Relaxed point defects in ZrFe2 (Fd-3m)

Each is one defect in a periodic cell, named by the atoms that it adds and removes. Nearby atoms may have rearranged, and its site needn't be the most stable one. Unless it was free, the lattice is the bulk crystal's, which may come from another functional.

One Zr vacancy (Fe32Zr15, net moment 55.5 μB), relaxed in r2SCAN:
47
Lattice="-7.1007 7.1007 0 0 -7.1007 -7.1007 -7.1007 0 7.1007" pbc="T T T"
Fe -3.548 -5.326 -5.326
Fe -5.326 -3.548 -5.326
Zr -0.735 -4.59 -4.59
Zr -4.59 -0.735 -4.59
Fe -5.326 -5.326 -3.548
Fe -3.544 -3.544 -3.544
Fe -1.781 -1.781 -3.544
Fe -7.116 -0.015 -3.535
Zr -6.182 -2.663 -2.663
Zr -9.764 0.919 -2.663
Fe -1.781 -3.544 -1.781
Fe -3.544 -1.781 -1.781
Fe -5.326 0 -1.777
Fe -7.101 1.775 -1.777
Zr -7.986 -0.886 -0.886
Zr -4.44 2.661 -0.886
Zr -4.59 -4.59 -0.735
Zr -0.735 -0.735 -0.735
Fe -7.116 -3.535 -0.015
Fe -5.326 -1.777 0
Fe -10.636 -0.015 -0.015
Fe -3.548 0 0
Fe -8.878 1.775 0
Fe -7.101 3.552 0
Zr -9.764 -2.663 0.919
Zr -6.213 0.888 0.888
Zr -9.764 4.438 0.856
Fe -7.101 -1.777 1.775
Fe -8.878 0 1.775
Fe -10.636 1.791 1.791
Fe -12.411 3.566 1.791
Fe -7.116 5.31 1.791
Fe -8.891 7.085 1.791
Zr -4.44 -0.886 2.661
Zr -7.986 2.661 2.661
Fe -7.101 0 3.552
Fe -12.411 1.791 3.566
Fe -10.649 3.553 3.553
Fe -8.878 5.323 3.553
Zr -9.764 0.856 4.438
Zr -13.345 4.438 4.438
Fe -7.116 1.791 5.31
Fe -8.878 3.553 5.323
Fe -10.649 5.323 5.323
Fe -12.411 7.085 5.31
Fe -8.891 1.791 7.085
Fe -12.411 5.31 7.085

One Fe vacancy (Fe31Zr16, net moment 53.4 μB), relaxed in r2SCAN:
47
Lattice="-7.1007 7.1007 0 0 -7.1007 -7.1007 -7.1007 0 7.1007" pbc="T T T"
Fe -7.1 -1.773 -5.32
Fe -8.873 0.001 -5.32
Zr -0.885 -4.429 -4.429
Zr -4.429 -0.885 -4.429
Fe -3.55 -3.55 -3.55
Fe -7.101 0 -3.55
Zr -6.216 -2.671 -2.671
Zr -9.772 0.885 -2.671
Fe -7.1 -5.32 -1.773
Fe -3.55 -1.771 -1.771
Fe -12.421 0.001 -1.773
Fe -5.328 -0.001 -1.781
Fe -7.102 1.773 -1.781
Fe -8.872 3.551 -1.771
Zr -4.429 -4.429 -0.885
Zr -8.005 -0.904 -0.904
Zr -0.873 -0.873 -0.873
Zr -4.456 2.645 -0.87
Fe -8.873 -5.32 0.001
Fe -7.101 -3.55 0
Fe -12.421 -1.773 0.001
Fe -5.328 -1.781 -0.001
Fe -10.651 0 0
Fe -3.55 0 0
Fe -8.881 1.773 -0.001
Fe -7.101 3.55 0
Zr -9.772 -2.671 0.885
Zr -13.297 0.904 0.904
Zr -6.228 0.873 0.873
Zr -9.745 4.456 0.87
Fe -7.102 -1.781 1.773
Fe -8.881 -0.001 1.773
Fe -10.651 1.791 1.791
Fe -3.551 1.771 1.771
Fe -5.33 3.55 1.771
Fe -12.41 3.55 1.791
Zr -4.456 -0.87 2.645
Zr -7.971 2.645 2.645
Fe -5.33 1.771 3.55
Fe -8.872 -1.771 3.551
Fe -7.101 0 3.55
Fe -12.41 1.791 3.55
Fe -8.892 5.31 3.551
Zr -9.745 0.87 4.456
Zr -13.332 4.456 4.456
Fe -8.892 3.551 5.31
Fe -10.651 5.31 5.31
